Crystal record: CaSn3Se3S (Pm-3m)

This crystal was modelled from CaSn3Se4 (Pm-3m; itself a randomly generated crystal) by replacing 25% of the Se by S in an ordered pattern.

The DFT code relaxed the cell in PBEsol, with the DFT code's soft PAW datasets, plane waves to 420 eV, Gaussian smearing of 0.02 eV. A copy was also relaxed with the machine-learned potential MACE-MPA-0+D3(BJ) and r2SCAN.

Computing times, on virtual CPUs of a shared Intel Xeon (Granite Rapids) server
Method | k-points | One run
PBEsol | 5×5×5 | 11 s on 1 CPU
r2SCAN | 5×5×5 | 17 s on 1 CPU
MACE-MPA-0+D3(BJ) | n/a | under 1 s on 1 CPU
One run is the wall time to compute the 8-atom cell from scratch, at fixed geometry with those k-points, plus any analysis of its bands, orbitals and charges, which differs between methods.

A machine-learned potential finds that this structure, once disturbed, distorts and gains at least 5 meV per atom. The formation energy's elemental references include the S8 molecule.

Cubic, Pm-3m (No. 221), with a = 5.887 Å
Ca 1b (1/2, 1/2, 1/2)
S 1a (0, 0, 0)
Se 3c (0, 1/2, 1/2)
Sn 3d (0, 0, 1/2)

Ca has 6 Se at 2.94 Å; Sn has 2 S at 2.94 and 4 Se at 2.94 Å.

Method | Formation energy (eV/atom) | Volume per atom (Å³) | Bulk modulus (GPa) | Shear modulus (GPa)
PBEsol | −0.851 | 25.51 | 56 | 30
MACE-MPA-0+D3(BJ) | −0.915 | 25.89 | 54 | 21
r2SCAN | −0.885 | 26.38 | 54 | 30

It has no band gap in PBEsol.

At 0 K, PBEsol finds it unstable, with imaginary vibration at the zone centre (down to 66i cm⁻¹).